Relaxed structures: Cmcm Hf3AlN(001) on Fd-3m C(100)

4 cells of Hf3AlN(001) on 11 of C(100), with [1-10] along [01-3]; the film is strained by −2.1% and −4.7% in the plane and +2.7% along its normal. The learned potential PET-MAD placed the film on the substrate, for up to three pairs of terminations. DFT then relaxed up to 6 Å on each side of the interface, with the rest of the substrate held and the rest of the film rigid, and the same atoms of each slab alone.

The interface (12 Al, 176 C, 22 H, 36 Hf and 12 N atoms), relaxed in r2SCAN+rVV10:
258
Lattice="2.5165 5.0329 0 -10.0658 7.5494 0 0 0 40.96" pbc="T T F"
H -0.246 1.26 6.509
H -2.762 3.776 6.509
H -0.246 3.776 6.509
H -7.795 6.293 6.509
H -5.279 6.293 6.509
H -2.762 6.293 6.509
H -0.246 6.292 6.509
H -7.795 8.809 6.509
H -5.279 8.809 6.509
H -2.762 8.809 6.509
H -7.795 11.325 6.509
H -1.362 1.256 7.274
H -3.878 3.772 7.274
H -1.362 3.772 7.274
H 1.155 3.772 7.274
H -6.395 6.288 7.274
H -3.878 6.288 7.274
H -1.362 6.288 7.274
H -8.911 8.805 7.274
H -6.395 8.805 7.274
H -3.878 8.805 7.274
H -6.395 11.321 7.274
C 0.149 1.259 7.526
C -4.884 3.776 7.526
C -2.368 3.775 7.526
C 0.149 3.775 7.526
C -7.401 6.292 7.526
C -4.884 6.292 7.526
C -2.368 6.292 7.526
C 0.148 6.292 7.526
C -7.401 8.808 7.526
C -4.884 8.808 7.526
C -7.401 11.325 7.526
C -2.522 2.517 8.361
C -0.005 2.517 8.361
C -5.038 5.034 8.361
C -2.522 5.034 8.361
C -0.005 5.033 8.361
C 2.511 5.034 8.361
C -5.038 7.55 8.361
C -7.554 7.55 8.361
C -2.522 7.55 8.361
C -7.555 10.066 8.361
C -5.038 10.066 8.361
C -1.26 2.517 9.26
C 1.256 2.517 9.26
C -6.293 5.033 9.26
C -3.776 5.033 9.26
C -1.26 5.033 9.26
C 1.257 5.033 9.26
C -8.809 7.55 9.26
C -6.293 7.55 9.26
C -3.776 7.55 9.26
C -1.26 7.55 9.26
C -6.293 10.066 9.26
C -1.258 1.258 10.143
C -3.774 3.775 10.143
C -1.258 3.775 10.143
C 1.259 3.774 10.143
C -6.291 6.291 10.143
C -3.774 6.291 10.143
C -1.258 6.291 10.143
C -8.807 8.807 10.143
C -6.291 8.807 10.143
C -3.774 8.807 10.143
C -6.291 11.324 10.143
C 0 1.258 11.031
C -5.033 3.774 11.031
C -2.517 3.774 11.031
C 0 3.774 11.031
C -7.55 6.291 11.031
C -5.033 6.291 11.031
C -2.517 6.291 11.031
C 0 6.291 11.031
C -7.55 8.807 11.031
C -5.033 8.807 11.031
C -7.55 11.324 11.031
C 0 0 11.917
C -2.517 2.517 11.917
C 0 2.516 11.917
C -5.033 5.033 11.917
C -2.517 5.033 11.917
C 0 5.033 11.917
C -7.549 7.549 11.917
C -5.033 7.549 11.917
C -2.517 7.549 11.917
C -7.549 10.066 11.917
C -5.033 10.066 11.917
C -1.258 2.517 12.806
C 1.258 2.516 12.806
C -6.291 5.033 12.806
C -3.775 5.033 12.806
C -1.258 5.033 12.806
C 1.258 5.033 12.806
C -8.808 7.549 12.806
C -6.291 7.549 12.806
C -3.775 7.549 12.806
C -1.258 7.549 12.806
C -6.291 10.066 12.806
C -1.258 1.258 13.696
C -3.775 3.775 13.696
C -1.258 3.775 13.696
C 1.258 3.775 13.696
C -6.291 6.291 13.696
C -3.775 6.291 13.696
C -1.258 6.291 13.696
C -8.808 8.808 13.696
C -6.291 8.808 13.696
C -3.775 8.808 13.696
C -6.291 11.324 13.696
C 0 1.258 14.586
C -5.033 3.775 14.586
C -2.517 3.775 14.586
C 0 3.775 14.586
C -7.549 6.291 14.586
C -5.033 6.291 14.586
C -2.517 6.291 14.586
C 0 6.291 14.586
C -7.549 8.808 14.586
C -5.033 8.808 14.586
C -7.549 11.324 14.586
C 0 0 15.476
C -2.517 2.517 15.476
C 0 2.516 15.476
C -5.033 5.033 15.476
C -2.517 5.033 15.476
C 0 5.033 15.476
C -7.549 7.549 15.476
C -5.033 7.549 15.476
C -2.517 7.549 15.476
C -7.549 10.066 15.476
C -5.033 10.066 15.476
C -1.258 2.517 16.365
C 1.258 2.516 16.365
C -6.291 5.033 16.365
C -3.775 5.033 16.365
C -1.258 5.033 16.365
C 1.258 5.033 16.365
C -8.808 7.549 16.365
C -6.291 7.549 16.365
C -3.775 7.549 16.365
C -1.258 7.549 16.365
C -6.291 10.066 16.365
C -1.257 1.252 17.244
C -1.259 3.775 17.247
C 1.259 3.775 17.248
C -1.263 6.29 17.249
C -6.29 8.806 17.25
C -3.776 3.777 17.256
C -6.287 6.288 17.267
C -3.776 6.305 17.272
C -8.809 8.803 17.252
C -3.769 8.805 17.263
C -6.288 11.328 17.253
C 0.001 1.26 18.149
C -2.522 3.795 18.127
C 0.003 3.751 18.133
C -0.005 6.269 18.105
C -7.553 8.795 18.129
C -5.031 8.825 18.145
C -7.546 11.342 18.133
C -7.551 6.285 18.157
C -5.028 6.3 18.177
C -2.517 6.319 18.172
C -2.507 8.787 18.176
C -2.508 2.501 18.93
C -5.007 4.978 19.049
C 0 4.976 18.99
C -7.552 7.515 19.044
C -7.564 10.075 18.954
C 0.002 0.044 19.051
C -0.003 2.496 19.054
C -2.508 5.111 19.056
C -2.492 7.542 19.142
C -5.043 7.626 19.05
C -5.042 10.064 19.055
C -1.321 2.49 19.859
C -1.224 5.022 19.907
C 1.23 5.031 19.92
C -6.304 7.573 19.942
C -8.753 10.074 19.917
C -6.372 10.077 19.907
C -6.266 5.026 19.957
C -3.765 5.058 19.992
C -1.127 7.524 19.96
C -8.799 7.551 19.988
C -3.821 7.595 20.04
C -1.593 1.278 20.75
C -1.604 3.722 20.65
C 1.389 3.783 20.702
C -5.967 6.311 20.724
C -3.217 3.728 20.819
C -0.773 6.24 20.766
C -4.262 6.324 20.813
C -8.431 8.842 20.832
C -6.675 8.846 20.782
C -6.479 11.301 20.77
C -3.744 8.856 20.95
Hf -5.001 10.364 22.19
Hf -4.349 4.839 22.503
Hf -1.104 4.321 22.621
Hf -0.081 1.322 22.686
Hf -8.039 11.034 22.675
Hf -0.613 7.063 22.805
Hf -3.82 7.588 22.841
Hf -7.026 8.15 22.922
N 0.718 5.212 23.239
N -2.493 5.877 23.157
N -5.673 6.495 23.28
N -8.843 7.155 23.272
Al -1.383 2.807 25.074
Al -4.564 3.428 25.064
Al -5.213 9.076 25.073
Al -8.405 9.694 25.114
Hf -2.576 5.428 25.23
Hf 0.593 4.836 25.281
Hf -5.752 6.022 25.253
Hf -6.372 11.698 25.272
Hf -0.686 6.954 27.119
Hf -3.83 7.581 27.123
Hf -6.985 8.211 27.128
Hf -0.057 1.292 27.171
N 0.626 5.241 27.507
N -2.519 5.87 27.507
N -5.665 6.499 27.507
N -8.811 7.128 27.507
Hf -1.204 4.151 27.84
Hf -4.349 4.78 27.84
Hf -4.978 10.442 27.84
Hf -8.124 11.071 27.84
Al 0.147 2.561 29.763
Al -2.999 3.191 29.763
Hf 0.689 5.646 29.772
Hf -2.456 6.276 29.772
Hf -5.602 6.905 29.772
Hf -8.748 7.534 29.772
Al -3.628 8.853 29.763
Al -6.773 9.482 29.763
Hf -1.208 4.135 31.694
Hf -4.353 4.764 31.694
Hf -4.983 10.426 31.694
Hf -8.128 11.055 31.694
N 0.622 5.232 31.998
N -2.523 5.861 31.998
N -5.669 6.49 31.998
N -8.815 7.12 31.998
Hf -0.065 1.296 32.382
Hf -0.694 6.958 32.382
Hf -3.84 7.587 32.382
Hf -6.985 8.216 32.382
Hf 0.555 4.758 34.168
Hf -2.59 5.387 34.168
Hf -5.736 6.016 34.168
Hf -6.365 11.678 34.168
Al -1.448 2.765 34.471
Al -2.077 8.427 34.471
Al -5.223 9.056 34.471
Al -8.369 9.686 34.471

The strained slab of Cmcm Hf3AlN(001) alone (12 Al, 36 Hf and 12 N atoms), relaxed in r2SCAN+rVV10:
60
Lattice="2.5165 5.0329 0 -10.0658 7.5494 0 0 0 25.6" pbc="T T F"
Hf 1.778 3.645 6.899
Hf -1.368 4.274 6.899
Hf -4.513 4.903 6.899
Hf -5.142 10.565 6.899
N 0.464 5.342 7.089
N -2.681 5.971 7.089
N -5.827 6.601 7.089
N -8.972 7.23 7.089
Hf -0.21 1.417 7.564
Hf -0.839 7.079 7.564
Hf -3.985 7.708 7.564
Hf -7.131 8.337 7.564
Al -1.553 3.043 9.444
Al -4.699 3.672 9.444
Al -5.328 9.334 9.444
Al -8.473 9.963 9.444
Hf 0.416 4.981 9.461
Hf -2.729 5.61 9.461
Hf -5.875 6.239 9.461
Hf -9.021 6.869 9.461
Hf -0.201 1.479 11.378
Hf -0.83 7.141 11.378
Hf -3.976 7.77 11.378
Hf -7.121 8.399 11.378
N 0.484 5.429 11.72
N -2.662 6.058 11.72
N -5.808 6.687 11.72
N -8.953 7.316 11.72
Hf 1.799 3.709 12.052
Hf -1.346 4.338 12.052
Hf -4.492 4.967 12.052
Hf -5.121 10.629 12.052
Al 0.004 2.749 13.976
Al -3.141 3.378 13.976
Hf 0.547 5.834 13.984
Hf -2.599 6.463 13.984
Hf -5.744 7.092 13.984
Hf -8.89 7.721 13.984
Al -3.77 9.04 13.976
Al -6.916 9.669 13.976
Hf 1.795 3.693 15.907
Hf -1.35 4.322 15.907
Hf -4.496 4.951 15.907
Hf -5.125 10.613 15.907
N 0.48 5.42 16.21
N -2.666 6.049 16.21
N -5.812 6.678 16.21
N -8.957 7.307 16.21
Hf -0.208 1.483 16.594
Hf -0.837 7.145 16.594
Hf -3.982 7.774 16.594
Hf -7.128 8.403 16.594
Hf 0.413 4.946 18.381
Hf -2.733 5.575 18.381
Hf -5.878 6.204 18.381
Hf -9.024 6.833 18.381
Al -1.591 2.953 18.684
Al -4.736 3.582 18.684
Al -5.365 9.244 18.684
Al -8.511 9.873 18.684

The interface (12 Al, 176 C, 22 H, 36 Hf and 12 N atoms), relaxed in r2SCAN+rVV10:
258
Lattice="2.5165 5.0329 0 -10.0658 7.5494 0 0 0 40.96" pbc="T T F"
H -0.246 1.26 6.672
H -2.762 3.776 6.672
H -0.246 3.776 6.672
H -7.795 6.293 6.672
H -5.279 6.293 6.672
H -2.762 6.293 6.672
H -0.246 6.292 6.672
H -7.795 8.809 6.672
H -5.279 8.809 6.672
H -2.762 8.809 6.672
H -7.795 11.325 6.672
H -1.362 1.256 7.437
H -3.878 3.772 7.437
H -1.362 3.772 7.437
H 1.155 3.772 7.437
H -6.395 6.288 7.437
H -3.878 6.288 7.437
H -1.362 6.288 7.437
H -8.911 8.805 7.437
H -6.395 8.805 7.437
H -3.878 8.805 7.437
H -6.395 11.321 7.437
C 0.149 1.259 7.689
C -4.884 3.776 7.689
C -2.368 3.775 7.689
C 0.149 3.775 7.689
C -7.401 6.292 7.689
C -4.884 6.292 7.689
C -2.368 6.292 7.689
C 0.148 6.292 7.689
C -7.401 8.808 7.689
C -4.884 8.808 7.689
C -7.401 11.325 7.689
C -2.522 2.517 8.524
C -0.005 2.517 8.524
C -5.038 5.034 8.524
C -2.522 5.034 8.524
C -0.005 5.033 8.524
C 2.511 5.034 8.524
C -5.038 7.55 8.524
C -7.554 7.55 8.524
C -2.522 7.55 8.524
C -7.555 10.066 8.524
C -5.038 10.066 8.524
C -1.26 2.517 9.423
C 1.256 2.517 9.423
C -6.293 5.033 9.423
C -3.776 5.033 9.423
C -1.26 5.033 9.423
C 1.257 5.033 9.423
C -8.809 7.55 9.423
C -6.293 7.55 9.423
C -3.776 7.55 9.423
C -1.26 7.55 9.423
C -6.293 10.066 9.423
C -1.258 1.258 10.306
C -3.774 3.775 10.306
C -1.258 3.775 10.306
C 1.259 3.774 10.306
C -6.291 6.291 10.306
C -3.774 6.291 10.306
C -1.258 6.291 10.306
C -8.807 8.807 10.306
C -6.291 8.807 10.306
C -3.774 8.807 10.306
C -6.291 11.324 10.306
C 0 1.258 11.194
C -5.033 3.774 11.194
C -2.517 3.774 11.194
C 0 3.774 11.194
C -7.55 6.291 11.194
C -5.033 6.291 11.194
C -2.517 6.291 11.194
C 0 6.291 11.194
C -7.55 8.807 11.194
C -5.033 8.807 11.194
C -7.55 11.324 11.194
C 0 0 12.08
C -2.517 2.517 12.08
C 0 2.516 12.08
C -5.033 5.033 12.08
C -2.517 5.033 12.08
C 0 5.033 12.08
C -7.549 7.549 12.08
C -5.033 7.549 12.08
C -2.517 7.549 12.08
C -7.549 10.066 12.08
C -5.033 10.066 12.08
C -1.258 2.517 12.97
C 1.258 2.516 12.97
C -6.291 5.033 12.97
C -3.775 5.033 12.97
C -1.258 5.033 12.97
C 1.258 5.033 12.97
C -8.808 7.549 12.97
C -6.291 7.549 12.97
C -3.775 7.549 12.97
C -1.258 7.549 12.97
C -6.291 10.066 12.97
C -1.258 1.258 13.859
C -3.775 3.775 13.859
C -1.258 3.775 13.859
C 1.258 3.775 13.859
C -6.291 6.291 13.859
C -3.775 6.291 13.859
C -1.258 6.291 13.859
C -8.808 8.808 13.859
C -6.291 8.808 13.859
C -3.775 8.808 13.859
C -6.291 11.324 13.859
C 0 1.258 14.749
C -5.033 3.775 14.749
C -2.517 3.775 14.749
C 0 3.775 14.749
C -7.549 6.291 14.749
C -5.033 6.291 14.749
C -2.517 6.291 14.749
C 0 6.291 14.749
C -7.549 8.808 14.749
C -5.033 8.808 14.749
C -7.549 11.324 14.749
C 0 0 15.639
C -2.517 2.517 15.639
C 0 2.516 15.639
C -5.033 5.033 15.639
C -2.517 5.033 15.639
C 0 5.033 15.639
C -7.549 7.549 15.639
C -5.033 7.549 15.639
C -2.517 7.549 15.639
C -7.549 10.066 15.639
C -5.033 10.066 15.639
C -1.258 2.517 16.528
C 1.258 2.516 16.528
C -6.291 5.033 16.528
C -3.775 5.033 16.528
C -1.258 5.033 16.528
C 1.258 5.033 16.528
C -8.808 7.549 16.528
C -6.291 7.549 16.528
C -3.775 7.549 16.528
C -1.258 7.549 16.528
C -6.291 10.066 16.528
C -1.26 1.26 17.409
C -3.767 3.761 17.43
C -1.261 3.785 17.423
C 1.259 3.772 17.408
C -6.29 6.295 17.408
C -3.764 6.284 17.418
C -1.259 6.303 17.436
C -8.803 8.798 17.425
C -6.295 8.815 17.415
C -3.767 8.804 17.403
C -6.291 11.326 17.421
C -0.005 1.238 18.282
C 0.003 3.796 18.279
C -7.549 6.321 18.308
C -5.026 6.269 18.274
C 0.007 6.329 18.317
C -7.548 8.807 18.347
C -5.034 8.829 18.266
C -2.509 8.772 18.303
C -7.552 11.296 18.313
C -2.514 3.778 18.356
C -2.512 6.289 18.355
C -0.004 2.514 19.1
C -5.03 7.56 19.09
C -5.02 10.123 19.148
C -5.03 4.956 19.151
C 0.011 5.101 19.17
C -7.563 12.519 19.183
C -2.502 2.529 19.282
C -2.513 5.037 19.258
C -2.531 7.546 19.267
C -7.537 7.568 19.266
C -7.556 10.047 19.254
C -6.284 5.026 20.013
C -1.158 2.51 20.093
C 1.164 2.509 20.062
C -3.818 5.023 20.134
C 1.258 5.025 20.077
C -1.2 5.064 20.12
C -8.856 7.526 20.142
C -6.205 7.546 20.076
C -3.87 7.559 20.058
C -6.228 10.067 20.122
C -1.27 7.554 20.25
C -5.862 6.233 20.8
C -0.85 1.239 20.942
C -0.81 3.794 20.899
C 0.833 3.774 20.896
C -4.252 6.33 20.876
C -9.243 8.835 20.914
C -5.795 8.808 20.921
C -4.154 8.838 20.861
C -6.306 11.264 21.026
C -3.753 3.839 21.12
C -1.272 6.279 21.096
Al -2.109 3.166 22.318
Al -2.834 8.925 22.435
Al -8.451 10.287 22.534
Hf 0.109 5.253 22.552
Hf -3.075 5.848 22.673
Hf -6.139 7.18 22.658
Hf -9.2 7.54 22.679
Al -5.537 9.949 22.659
Hf -0.538 1.965 24.621
Hf -1.157 7.558 24.598
Hf -4.233 8.207 24.741
Hf -7.389 8.916 24.756
N 0.174 5.866 24.904
N -2.972 6.471 24.959
N -6.1 7.178 25.019
N -9.243 7.829 24.98
Hf 1.501 4.187 25.169
Hf -1.655 4.758 25.201
Hf -4.818 5.416 25.169
Hf -7.927 6.103 25.235
Al -0.29 3.25 27.199
Al -3.466 3.86 27.199
Hf 0.241 6.311 27.21
Hf -2.898 6.907 27.221
Hf -9.199 8.222 27.231
Al -4.054 9.541 27.218
Al -7.22 10.194 27.232
Hf -6.038 7.583 27.254
Hf 1.5 4.187 29.168
Hf -1.646 4.816 29.168
Hf -4.792 5.445 29.168
Hf -7.937 6.074 29.168
N 0.184 5.906 29.501
N -2.962 6.535 29.501
N -6.107 7.165 29.501
N -9.253 7.794 29.501
Hf -0.503 1.973 29.816
Hf -1.132 7.635 29.816
Hf -4.278 8.264 29.816
Hf -7.423 8.893 29.816
Al 1.295 2.891 31.77
Al -1.851 3.521 31.77
Al -4.996 4.15 31.77
Hf 0.119 5.495 31.757
Hf -3.027 6.124 31.757
Hf -6.172 6.753 31.757
Hf -9.318 7.382 31.757
Al -5.625 9.812 31.77
Hf -0.515 1.935 33.691
Hf -1.144 7.597 33.691
Hf -4.29 8.226 33.691
Hf -7.435 8.855 33.691
N 0.168 5.847 34.146
N -2.977 6.476 34.146
N -6.123 7.105 34.146
N -9.268 7.734 34.146
Hf 1.49 4.162 34.302
Hf -1.655 4.792 34.302
Hf -4.801 5.421 34.302
Hf -7.947 6.05 34.302

The strained slab of Cmcm Hf3AlN(001) alone (12 Al, 36 Hf and 12 N atoms), relaxed in r2SCAN+rVV10:
60
Lattice="2.5165 5.0329 0 -10.0658 7.5494 0 0 0 25.6" pbc="T T F"
Al 1.348 2.879 6.937
Al -1.798 3.508 6.937
Al -4.943 4.137 6.937
Al -5.572 9.799 6.937
Hf 0.2 5.483 7.204
Hf -2.946 6.112 7.204
Hf -6.091 6.741 7.204
Hf -9.237 7.371 7.204
Hf -0.422 1.986 8.995
Hf -1.051 7.648 8.995
Hf -4.196 8.277 8.995
Hf -7.342 8.906 8.995
N 0.263 5.913 9.372
N -2.883 6.542 9.372
N -6.029 7.171 9.372
N -9.174 7.8 9.372
Hf 1.577 4.195 9.7
Hf -1.568 4.824 9.7
Hf -4.714 5.454 9.7
Hf -7.86 6.083 9.7
Al -0.221 3.231 11.612
Al -3.366 3.86 11.612
Hf 0.325 6.328 11.617
Hf -2.82 6.957 11.617
Hf -5.966 7.586 11.617
Hf -9.111 8.215 11.617
Al -3.995 9.522 11.612
Al -7.141 10.151 11.612
Hf 1.577 4.179 13.552
Hf -1.568 4.808 13.552
Hf -4.714 5.437 13.552
Hf -7.86 6.066 13.552
N 0.261 5.899 13.885
N -2.884 6.528 13.885
N -6.03 7.157 13.885
N -9.175 7.786 13.885
Hf -0.425 1.965 14.2
Hf -1.054 7.627 14.2
Hf -4.2 8.256 14.2
Hf -7.346 8.885 14.2
Hf 0.196 5.487 16.141
Hf -2.949 6.116 16.141
Hf -6.095 6.745 16.141
Hf -9.24 7.374 16.141
Al 1.372 2.884 16.154
Al -1.773 3.513 16.154
Al -4.919 4.142 16.154
Al -5.548 9.804 16.154
Hf -0.437 1.927 18.076
Hf -1.067 7.589 18.076
Hf -4.212 8.218 18.076
Hf -7.358 8.847 18.076
N 0.246 5.839 18.53
N -2.9 6.468 18.53
N -6.045 7.097 18.53
N -9.191 7.726 18.53
Hf 1.568 4.155 18.686
Hf -1.578 4.784 18.686
Hf -4.723 5.413 18.686
Hf -7.869 6.042 18.686
